Relaxed structures from a DFT study of these cases:
- bulk wurtzite AlN; stress-free
- bulk fcc Pt; stress-free
- a shorted capacitor of wurtzite AlN (0001) between Pt(110) electrodes; 8 cation planes thick, fcc Pt strained to fit the film, abrupt single-domain model

They can include metastable forms, forms that only their symmetry keeps from distorting, and reference structures, such as a clean host or a free molecule. Many lattices were held, and may come from another functional. Learned potentials proposed many of the starting structures, and made any amorphous part.

A periodic stack of film and electrode (40 Al, 40 N and 28 Pt atoms), relaxed in r2SCAN+rVV10 with its third lattice vector free:
108
Lattice="0 5.3705 0 -7.7517 2.6853 0 0.3596 0.1751 30.8842" pbc="T T T"
Al -3.101 5.209 0.144
N -4.664 2.549 1.89
N -1.54 2.548 1.891
N -6.185 5.241 1.865
N -0.02 5.241 1.869
N -3.102 5.223 1.996
Al -1.543 0.765 2.501
Al -6.212 3.45 2.46
Al -3.102 3.42 2.501
Al 0.008 3.449 2.461
Al -4.663 6.136 2.498
N -1.545 0.762 4.393
N -6.206 3.447 4.366
N -3.102 3.431 4.393
N 0.002 3.447 4.366
N -4.66 6.133 4.391
Al -4.659 2.55 4.97
Al -1.545 2.551 4.971
Al -6.207 5.234 4.965
Al -3.103 5.233 4.958
Al 0.003 5.233 4.965
N -4.655 2.551 6.866
N -1.547 2.551 6.867
N -6.204 5.233 6.862
N -3.102 5.235 6.859
N 0.001 5.233 6.863
Al -1.551 0.758 7.446
Al -3.102 3.446 7.445
Al -4.653 6.128 7.446
Al -6.203 3.445 7.451
Al 0.001 3.444 7.452
N -1.551 0.758 9.345
N -6.202 3.445 9.347
N -3.101 3.445 9.344
N 0.002 3.445 9.349
N -4.652 6.128 9.346
Al -4.651 2.549 9.928
Al -1.551 2.55 9.93
Al -6.201 5.234 9.937
Al -3.101 5.233 9.934
Al 0 5.236 9.932
N -4.65 2.549 11.824
N -1.552 2.551 11.828
N -6.201 5.232 11.838
N -3.1 5.232 11.836
N 0.001 5.236 11.829
Al -1.547 0.762 12.415
Al -6.198 3.438 12.42
Al -3.103 3.438 12.42
Al -0.003 3.447 12.414
Al -4.65 6.135 12.416
N -1.548 0.766 14.312
N -6.197 3.434 14.321
N -3.106 3.434 14.321
N -0.004 3.451 14.31
N -4.652 6.139 14.311
Al -4.652 2.547 14.94
Al -1.546 2.554 14.908
Al -6.202 5.233 14.875
Al -3.102 5.232 14.875
Al -0.005 5.239 14.907
N -1.527 2.565 16.817
N -6.202 5.225 16.752
N -3.106 5.223 16.752
N -0.026 5.248 16.815
N -4.655 2.537 16.877
Al -1.588 0.768 17.388
Al -6.223 3.458 17.437
Al -3.086 3.456 17.438
Al 0.035 3.454 17.396
Al -4.654 6.086 17.402
Pt -2.396 1.056 19.718
Pt -4.684 5.295 19.723
Pt -6.964 6.444 19.744
Pt -6.715 3.721 19.849
Pt -2.667 3.704 19.861
Pt -4.694 2.319 21.11
Pt -0.82 2.422 21.369
Pt -0.816 5.105 21.371
Pt -6.538 3.749 22.692
Pt -2.863 3.755 22.687
Pt -6.553 6.436 22.685
Pt -2.848 6.436 22.655
Pt -4.695 2.379 24.146
Pt -0.761 2.375 24.142
Pt -4.701 5.071 24.098
Pt -0.885 5.059 24.142
Pt -6.623 3.694 25.625
Pt -2.767 3.695 25.608
Pt -6.612 6.382 25.626
Pt -2.777 6.383 25.582
Pt -0.86 2.315 27.044
Pt -0.868 5.048 27.037
Pt -4.64 2.321 27.06
Pt -4.649 5.054 27.097
Pt -6.536 3.651 28.349
Pt -6.735 6.345 28.346
Pt -2.749 3.666 28.385
Pt -2.742 6.342 28.632
N -1.289 0.933 30.339
N -5.88 3.612 30.335
N -7.361 6.3 30.338
N -4.192 6.303 30.341
N -2.743 3.623 30.439
Al -5.785 5.413 30.824
Al 0.3 5.412 30.832
Al -4.311 2.708 30.854
Al -1.175 2.708 30.857
